Relaxed surfaces of Zr2N (P-3m1)

Miller indices refer to the conventional cell with roughly a = 3.3 Å, c = 5.3 Å. A slab's termination, or an adsorbate's site, needn't be the most stable one. Unless it was free, the lattice is the bulk crystal's, which may come from another functional.

A (0001) slab (2 N and 4 Zr atoms, net moment 1.5 μB), relaxed in RPBE:
6
Lattice="3.3081 0 0 -1.6541 2.8649 0 0 0 22.8339" pbc="T T F"
Zr 1.654 0.955 7.541
N 0 0 8.787
Zr 0 1.91 10.032
Zr 1.654 0.955 12.802
N 0 0 14.047
Zr 0 1.91 15.293

A (0001) slab with CO added as an adsorbate (1 C, 8 N, 1 O and 16 Zr atoms, net moment 3.5 μB), relaxed in RPBE with the first 12 atoms held:
26
Lattice="6.6163 0 0 -3.3081 5.7299 0 0 0 22.8339" pbc="T T F"
Zr 1.654 0.955 6.291
Zr 4.962 0.955 6.291
Zr 0 3.82 6.291
Zr 3.308 3.82 6.291
N 0 0 7.537
N 3.308 0 7.537
N -1.654 2.865 7.537
N 1.654 2.865 7.537
Zr 0 1.91 8.782
Zr 3.308 1.91 8.782
Zr -1.654 4.775 8.782
Zr 1.654 4.775 8.782
Zr 1.651 0.953 11.488
Zr 0.015 3.829 11.55
Zr 4.961 0.968 11.557
Zr 3.319 3.813 11.557
N 0.017 0.01 12.794
N 3.307 0.008 12.791
N -1.629 2.879 12.771
N 1.66 2.86 12.791
Zr 0.033 1.922 14.085
Zr 3.208 1.852 14.143
Zr -1.627 4.798 14.085
Zr 1.706 4.805 14.067
C 1.709 0.987 15.371
O 0.576 0.333 15.703
